Relaxed structures from a DFT study of C on Si's site at the 90° Shockley partial in Si (Fd-3m)

They can include metastable forms and reference structures, such as a clean host or a free molecule. Learned potentials proposed many of the starting structures, and made any amorphous part.

The defect in the dipole's cell (CSi575, charge -1, net moment 1 μB), relaxed in r2SCAN:
576
Lattice="18.8433 -18.9121 -0.0004 21.0148 18.9121 -0.0003 0 0 15.3992" pbc="T T T"
Si 16.455 -12.992 0.043
Si 23.092 -12.979 0.042
Si 18.671 -12.201 0.036
Si 25.267 -12.139 0.036
Si 11.927 -9.859 0.03
Si 7.472 -6.659 0.049
Si 9.704 -5.791 0.045
Si 30.715 5.786 0.04
Si 32.944 6.652 0.046
Si 26.252 9.055 0
Si 28.492 9.852 0.03
Si 15.154 12.172 0.036
Si 21.747 12.214 0.039
Si 17.328 13.007 0.044
Si 23.963 12.999 0.047
Si 21.011 -16.146 0.097
Si 16.556 -15.35 0.084
Si 9.694 -3.374 0.066
C 31.753 -2.925 0.137
Si 5.059 -2.749 0.106
Si 35.363 2.752 0.099
Si 8.648 2.896 0.127
Si 30.714 3.368 0.06
Si 4.345 3.576 0.098
Si 17.242 15.36 0.1
Si 23.86 15.359 0.089
Si 19.418 16.166 0.097
Si 37.953 -0.389 0.178
Si 2.483 0.407 0.186
Si 35.702 0.403 0.241
Si 4.738 -0.391 0.255
Si 31.412 -0.965 0.437
Si 9.092 0.617 0.53
Si 29.137 -0.664 1.422
Si 11.361 0.627 1.426
Si 32.696 -3.547 1.749
Si 15.747 -0.395 1.694
Si 24.684 0.404 1.706
Si 26.377 -5.925 1.847
Si 26.473 -3.596 1.789
Si 13.15 -3.476 1.823
Si 19.91 -3.539 1.83
Si 28.702 -2.928 1.774
Si 15.453 -2.742 1.82
Si 22.149 -2.732 1.821
Si 22.42 -0.382 1.763
Si 18.008 0.398 1.758
Si 18.285 2.749 1.819
Si 24.974 2.75 1.825
Si 11.777 2.91 1.785
Si 27.273 3.477 1.832
Si 13.992 3.596 1.805
Si 20.522 3.553 1.831
Si 14.053 5.935 1.846
Si 15.289 -9.851 1.926
Si 21.95 -9.842 1.916
Si 28.522 -9.793 1.867
Si 17.522 -9.06 1.915
Si 24.147 -9.034 1.907
Si 30.739 -6.792 1.86
Si 17.56 -6.695 1.875
Si 24.17 -6.692 1.867
Si 13.084 -5.857 1.877
Si 19.794 -5.899 1.869
Si 32.88 -5.9 1.916
Si 20.629 5.912 1.869
Si 27.336 5.857 1.882
Si 16.256 6.712 1.869
Si 22.862 6.702 1.878
Si 9.686 6.802 1.86
Si 16.274 9.058 1.909
Si 22.894 9.065 1.918
Si 11.905 9.807 1.868
Si 25.127 9.847 1.929
Si 18.472 9.859 1.918
Si 17.695 -16.141 2.017
Si 19.892 -15.349 2.014
Si 13.079 -13.046 1.975
Si 19.787 -12.993 1.967
Si 15.307 -12.226 1.961
Si 21.985 -12.196 1.96
Si 10.812 -9.032 1.955
Si 10.826 -6.625 1.958
Si 6.314 -5.889 1.98
Si 6.239 -3.515 2.018
Si 34.893 -2.762 1.971
Si 8.463 -2.65 2.028
Si 31.939 2.573 1.98
Si 5.439 2.77 2.034
Si 34.156 3.485 2.002
Si 7.568 3.662 2.039
Si 7.509 5.995 1.967
Si 29.596 6.618 1.955
Si 29.608 9.025 1.956
Si 18.431 12.213 1.959
Si 25.101 12.218 1.966
Si 20.63 13.006 1.968
Si 20.523 15.362 2.015
Si 22.722 16.154 2.024
Si 1.411 -0.396 2.104
Si 39.018 0.412 2.1
Si 34.627 -0.411 2.177
Si 5.806 0.422 2.205
Si 32.316 0.202 2.284
Si 8.086 -0.311 2.389
Si 12.377 -0.305 3.422
Si 28.073 0.288 3.41
Si 25.772 -0.396 3.601
Si 14.671 0.405 3.595
Si 23.232 -3.526 3.741
Si 25.463 -2.74 3.713
Si 12.026 -2.648 3.741
Si 19.086 -0.394 3.69
Si 21.34 0.412 3.692
Si 28.402 2.634 3.738
Si 14.999 2.75 3.722
Si 17.22 3.545 3.748
Si 10.774 3.76 3.735
Si 18.639 -9.843 3.845
Si 25.226 -9.823 3.838
Si 14.166 -9.054 3.846
Si 20.855 -9.047 3.836
Si 27.423 -9.048 3.795
Si 14.198 -6.672 3.807
Si 20.891 -6.687 3.797
Si 27.428 -6.729 3.779
Si 29.646 -6.054 3.775
Si 16.454 -5.903 3.795
Si 23.107 -5.883 3.788
Si 29.649 -3.751 3.753
Si 16.558 -3.539 3.751
Si 18.82 -2.747 3.751
Si 21.609 2.763 3.753
Si 23.871 3.548 3.755
Si 17.321 5.903 3.789
Si 23.969 5.912 3.799
Si 10.78 6.067 3.774
Si 12.999 6.744 3.775
Si 19.536 6.703 3.799
Si 26.224 6.674 3.81
Si 12.999 9.064 3.795
Si 19.565 9.062 3.838
Si 15.179 9.881 3.818
Si 21.781 9.854 3.848
Si 21.007 -16.151 3.948
Si 16.547 -15.354 3.931
Si 16.453 -12.994 3.892
Si 23.083 -12.991 3.892
Si 18.669 -12.204 3.885
Si 25.256 -12.157 3.886
Si 11.928 -9.859 3.877
Si 7.471 -6.659 3.9
Si 9.703 -5.791 3.895
Si 9.693 -3.374 3.918
Si 31.777 -2.883 3.867
Si 35.349 2.75 3.942
Si 30.735 3.338 3.887
Si 4.34 3.569 3.949
Si 30.722 5.765 3.881
Si 32.946 6.651 3.893
Si 26.251 9.055 3.85
Si 28.492 9.852 3.88
Si 15.136 12.23 3.852
Si 21.744 12.214 3.888
Si 17.325 13.011 3.885
Si 23.961 13 3.896
Si 17.168 15.357 3.906
Si 23.861 15.359 3.94
Si 19.363 16.162 3.923
Si 5.06 -2.749 3.957
Si 37.938 -0.39 4.025
Si 2.481 0.403 4.037
Si 8.648 2.898 3.977
Si 4.738 -0.392 4.105
Si 35.683 0.397 4.087
Si 31.322 -0.619 4.326
Si 9.092 0.619 4.38
Si 29.069 -0.612 5.291
Si 11.362 0.629 5.276
Si 15.748 -0.396 5.544
Si 24.683 0.401 5.548
Si 22.421 -0.381 5.609
Si 18.009 0.399 5.61
Si 11.777 2.912 5.635
Si 28.52 -9.796 5.719
Si 30.735 -6.785 5.714
Si 17.563 -6.692 5.725
Si 24.168 -6.691 5.719
Si 13.085 -5.858 5.728
Si 19.797 -5.898 5.717
Si 26.374 -5.921 5.7
Si 26.445 -3.583 5.662
Si 13.152 -3.476 5.674
Si 19.916 -3.538 5.677
Si 28.657 -2.892 5.652
Si 15.455 -2.742 5.671
Si 22.157 -2.733 5.665
Si 24.976 2.746 5.672
Si 18.285 2.752 5.671
Si 27.279 3.47 5.67
Si 13.992 3.599 5.655
Si 20.522 3.553 5.682
Si 14.052 5.939 5.696
Si 20.627 5.913 5.721
Si 27.338 5.852 5.726
Si 16.251 6.728 5.711
Si 22.862 6.702 5.729
Si 9.686 6.8 5.712
Si 16.263 9.08 5.744
Si 11.902 9.812 5.719
Si 13.089 -13.026 5.825
Si 19.784 -12.995 5.817
Si 15.315 -12.214 5.811
Si 21.982 -12.198 5.811
Si 15.294 -9.842 5.775
Si 21.947 -9.843 5.767
Si 17.526 -9.056 5.765
Si 10.813 -9.034 5.804
Si 24.143 -9.035 5.758
Si 10.826 -6.627 5.807
Si 32.907 -5.962 5.81
Si 6.313 -5.889 5.831
Si 32.841 -3.633 5.835
Si 7.508 5.992 5.818
Si 29.599 6.609 5.797
Si 29.61 9.019 5.801
Si 22.892 9.066 5.769
Si 25.125 9.848 5.78
Si 18.467 9.863 5.764
Si 18.425 12.217 5.807
Si 25.098 12.219 5.817
Si 20.624 13.008 5.815
Si 20.494 15.363 5.848
Si 17.688 -16.144 5.865
Si 19.887 -15.351 5.863
Si 6.235 -3.516 5.871
Si 34.973 -2.758 5.873
Si 8.46 -2.651 5.88
Si 39.012 0.408 5.946
Si 31.956 2.642 5.86
Si 5.437 2.768 5.885
Si 34.174 3.513 5.857
Si 7.567 3.66 5.89
Si 22.701 16.151 5.863
Si 1.405 -0.398 5.953
Si 34.618 -0.411 6.034
Si 5.805 0.421 6.055
Si 8.085 -0.311 6.239
Si 32.335 0.302 6.193
Si 12.377 -0.304 7.271
Si 28.042 0.31 7.279
Si 14.671 0.407 7.444
Si 19.089 -0.397 7.54
Si 25.752 -0.39 7.457
Si 21.344 0.408 7.542
Si 27.422 -9.047 7.646
Si 20.889 -6.687 7.648
Si 27.426 -6.727 7.63
Si 29.644 -6.049 7.631
Si 16.456 -5.903 7.645
Si 23.105 -5.882 7.64
Si 29.654 -3.744 7.6
Si 16.564 -3.539 7.602
Si 23.215 -3.525 7.601
Si 18.831 -2.75 7.603
Si 25.436 -2.735 7.58
Si 12.026 -2.648 7.59
Si 28.395 2.65 7.593
Si 14.999 2.752 7.571
Si 21.612 2.761 7.601
Si 23.874 3.545 7.603
Si 17.217 3.556 7.596
Si 10.774 3.759 7.586
Si 17.314 5.92 7.637
Si 23.971 5.909 7.647
Si 10.78 6.065 7.626
Si 12.998 6.745 7.626
Si 19.533 6.708 7.648
Si 12.998 9.066 7.647
Si 16.454 -12.992 7.742
Si 23.082 -12.991 7.742
Si 18.67 -12.203 7.736
Si 25.255 -12.157 7.736
Si 11.929 -9.856 7.729
Si 18.639 -9.842 7.696
Si 25.226 -9.823 7.688
Si 14.168 -9.052 7.696
Si 20.854 -9.046 7.687
Si 7.472 -6.663 7.748
Si 14.2 -6.67 7.657
Si 9.704 -5.792 7.744
Si 30.717 5.784 7.739
Si 26.227 6.671 7.656
Si 32.947 6.656 7.745
Si 19.558 9.067 7.688
Si 26.253 9.053 7.698
Si 28.495 9.847 7.728
Si 15.19 9.853 7.688
Si 21.775 9.857 7.697
Si 15.155 12.188 7.737
Si 21.737 12.218 7.738
Si 17.332 13.006 7.743
Si 23.956 13 7.746
Si 21.003 -16.153 7.797
Si 16.551 -15.352 7.784
Si 9.694 -3.375 7.766
Si 31.779 -2.884 7.825
Si 5.044 -2.751 7.806
Si 35.354 2.755 7.797
Si 8.648 2.897 7.827
Si 30.728 3.368 7.755
Si 4.337 3.567 7.798
Si 17.222 15.355 7.796
Si 23.838 15.359 7.789
Si 19.399 16.162 7.797
Si 37.942 -0.391 7.877
Si 2.478 0.401 7.885
Si 35.688 0.4 7.937
Si 4.734 -0.392 7.954
Si 31.327 -0.604 8.194
Si 9.092 0.618 8.229
Si 29.069 -0.606 9.136
Si 11.362 0.628 9.126
Si 15.749 -0.394 9.393
Si 24.68 0.404 9.407
Si 26.449 -3.578 9.516
Si 13.152 -3.475 9.522
Si 19.92 -3.538 9.536
Si 28.662 -2.888 9.502
Si 15.455 -2.741 9.518
Si 22.162 -2.733 9.532
Si 22.419 -0.383 9.464
Si 18.01 0.4 9.456
Si 24.976 2.749 9.524
Si 18.285 2.752 9.515
Si 11.777 2.912 9.485
Si 27.276 3.478 9.527
Si 13.992 3.599 9.505
Si 20.523 3.553 9.529
Si 14.052 5.938 9.546
Si 15.295 -9.841 9.626
Si 21.949 -9.841 9.618
Si 28.52 -9.794 9.569
Si 17.527 -9.055 9.616
Si 24.145 -9.033 9.609
Si 30.734 -6.778 9.571
Si 17.564 -6.691 9.576
Si 24.171 -6.688 9.571
Si 13.085 -5.857 9.577
Si 19.799 -5.898 9.57
Si 26.377 -5.917 9.552
Si 20.628 5.913 9.567
Si 27.337 5.858 9.579
Si 16.251 6.727 9.574
Si 22.862 6.702 9.576
Si 9.686 6.801 9.562
Si 16.264 9.079 9.621
Si 22.892 9.066 9.615
Si 11.902 9.817 9.571
Si 25.126 9.846 9.626
Si 18.467 9.863 9.621
Si 17.69 -16.144 9.719
Si 19.888 -15.35 9.714
Si 13.09 -13.023 9.676
Si 19.786 -12.994 9.667
Si 15.317 -12.213 9.662
Si 21.983 -12.197 9.661
Si 10.813 -9.032 9.655
Si 10.826 -6.626 9.657
Si 32.909 -5.964 9.676
Si 6.313 -5.89 9.677
Si 6.235 -3.516 9.714
Si 34.973 -2.759 9.738
Si 8.46 -2.651 9.725
Si 31.957 2.65 9.718
Si 5.438 2.769 9.733
Si 34.176 3.517 9.712
Si 7.567 3.661 9.739
Si 7.508 5.994 9.668
Si 29.599 6.613 9.658
Si 29.61 9.022 9.656
Si 18.424 12.216 9.667
Si 25.099 12.218 9.664
Si 20.623 13.008 9.673
Si 20.492 15.362 9.731
Si 22.7 16.15 9.73
Si 32.844 -3.639 9.784
Si 1.406 -0.398 9.805
Si 39.014 0.408 9.798
Si 34.626 -0.41 9.885
Si 5.805 0.421 9.903
Si 8.085 -0.311 10.087
Si 32.349 0.315 10.052
Si 12.377 -0.306 11.12
Si 28.052 0.311 11.132
Si 25.763 -0.392 11.31
Si 14.671 0.405 11.293
Si 12.025 -2.648 11.439
Si 19.088 -0.394 11.39
Si 21.343 0.411 11.395
Si 14.999 2.749 11.42
Si 28.399 2.651 11.444
Si 17.22 3.544 11.445
Si 10.774 3.76 11.436
Si 18.641 -9.841 11.547
Si 25.229 -9.819 11.539
Si 14.167 -9.053 11.547
Si 20.857 -9.044 11.539
Si 27.425 -9.041 11.496
Si 14.198 -6.671 11.507
Si 20.894 -6.685 11.5
Si 27.432 -6.721 11.481
Si 29.649 -6.037 11.489
Si 16.454 -5.902 11.495
Si 23.111 -5.879 11.494
Si 29.658 -3.73 11.46
Si 16.558 -3.539 11.451
Si 23.243 -3.524 11.465
Si 18.821 -2.747 11.451
Si 25.479 -2.736 11.455
Si 21.609 2.763 11.452
Si 23.871 3.548 11.454
Si 17.321 5.903 11.486
Si 23.969 5.911 11.497
Si 10.78 6.067 11.476
Si 12.999 6.745 11.475
Si 19.537 6.703 11.498
Si 26.224 6.673 11.509
Si 12.999 9.066 11.497
Si 19.565 9.062 11.538
Si 26.251 9.055 11.548
Si 21.781 9.853 11.547
Si 21.008 -16.15 11.646
Si 16.55 -15.351 11.636
Si 16.455 -12.992 11.593
Si 23.085 -12.989 11.592
Si 18.671 -12.202 11.587
Si 25.257 -12.154 11.587
Si 11.928 -9.857 11.58
Si 7.471 -6.659 11.597
Si 9.703 -5.791 11.594
Si 9.692 -3.374 11.614
Si 30.733 3.349 11.623
Si 4.34 3.57 11.648
Si 30.719 5.773 11.598
Si 32.946 6.653 11.597
Si 15.18 9.88 11.558
Si 28.492 9.853 11.578
Si 15.134 12.229 11.627
Si 21.744 12.214 11.588
Si 17.323 13.009 11.602
Si 23.961 12.999 11.596
Si 23.861 15.359 11.638
Si 5.059 -2.749 11.653
Si 37.944 -0.389 11.731
Si 2.482 0.404 11.734
Si 35.352 2.753 11.652
Si 8.648 2.898 11.677
Si 17.165 15.353 11.687
Si 19.36 16.16 11.672
Si 31.779 -2.887 11.781
Si 4.738 -0.392 11.803
Si 35.694 0.4 11.787
Si 31.341 -0.597 12.04
Si 9.092 0.618 12.078
Si 29.09 -0.593 12.991
Si 11.361 0.627 12.974
Si 15.747 -0.396 13.243
Si 22.426 -0.381 13.315
Si 18.009 0.399 13.308
Si 24.691 0.404 13.263
Si 11.777 2.909 13.334
Si 28.523 -9.791 13.419
Si 30.741 -6.787 13.422
Si 17.561 -6.693 13.425
Si 24.182 -6.68 13.423
Si 13.084 -5.858 13.427
Si 19.795 -5.898 13.418
Si 26.39 -5.904 13.405
Si 26.518 -3.568 13.398
Si 13.15 -3.476 13.373
Si 19.91 -3.537 13.379
Si 28.759 -2.878 13.413
Si 15.452 -2.742 13.369
Si 22.15 -2.731 13.372
Si 18.286 2.749 13.367
Si 24.973 2.75 13.374
Si 27.274 3.475 13.377
Si 13.992 3.596 13.353
Si 20.522 3.553 13.381
Si 14.053 5.935 13.394
Si 20.629 5.912 13.419
Si 27.336 5.857 13.43
Si 16.256 6.711 13.415
Si 22.863 6.702 13.427
Si 9.687 6.804 13.413
Si 11.905 9.811 13.42
Si 13.081 -13.04 13.527
Si 19.789 -12.99 13.517
Si 15.31 -12.222 13.512
Si 21.987 -12.192 13.511
Si 15.29 -9.848 13.476
Si 21.955 -9.837 13.469
Si 17.523 -9.058 13.465
Si 10.812 -9.032 13.505
Si 24.153 -9.025 13.46
Si 10.826 -6.626 13.507
Si 6.315 -5.888 13.529
Si 7.51 5.995 13.518
Si 29.595 6.62 13.504
Si 29.607 9.026 13.504
Si 16.275 9.056 13.456
Si 22.894 9.065 13.467
Si 25.127 9.847 13.478
Si 18.472 9.859 13.468
Si 18.431 12.213 13.515
Si 25.101 12.218 13.515
Si 20.63 13.006 13.52
Si 17.696 -16.14 13.567
Si 19.893 -15.347 13.563
Si 32.877 -5.89 13.574
Si 6.239 -3.515 13.567
Si 34.889 -2.767 13.647
Si 8.462 -2.65 13.577
Si 39.021 0.413 13.647
Si 31.948 2.595 13.599
Si 5.439 2.77 13.584
Si 34.165 3.494 13.568
Si 7.568 3.662 13.589
Si 20.523 15.361 13.563
Si 22.722 16.154 13.569
Si 1.413 -0.396 13.653
Si 34.641 -0.411 13.739
Si 5.805 0.422 13.753
Si 32.688 -3.54 13.884
Si 8.086 -0.311 13.937
Si 32.357 0.234 13.934
Si 12.377 -0.305 14.97
Si 28.082 0.306 14.997
Si 14.67 0.406 15.143
Si 19.087 -0.397 15.24
Si 25.78 -0.387 15.167
Si 21.342 0.411 15.242
Si 27.451 -9.006 15.345
Si 20.89 -6.685 15.347
Si 27.473 -6.672 15.329
Si 29.705 -5.974 15.33
Si 16.453 -5.904 15.345
Si 23.105 -5.879 15.339
Si 29.949 -3.647 15.344
Si 16.557 -3.54 15.3
Si 23.22 -3.523 15.299
Si 18.82 -2.748 15.301
Si 25.445 -2.732 15.28
Si 12.025 -2.648 15.29
Si 14.999 2.75 15.271
Si 28.39 2.65 15.3
Si 21.611 2.762 15.302
Si 17.22 3.545 15.296
Si 23.872 3.548 15.305
Si 10.774 3.757 15.285
Si 17.321 5.904 15.337
Si 23.969 5.911 15.348
Si 10.78 6.062 15.324
Si 12.999 6.738 15.324
Si 19.537 6.703 15.348
Si 13.001 9.057 15.345
Si 18.64 -9.841 15.395
Si 25.249 -9.798 15.387
Si 14.166 -9.054 15.396
Si 20.855 -9.044 15.387
Si 14.198 -6.672 15.357
Si 26.225 6.673 15.36
Si 19.566 9.061 15.388
Si 15.195 9.839 15.386
Si 21.781 9.853 15.397
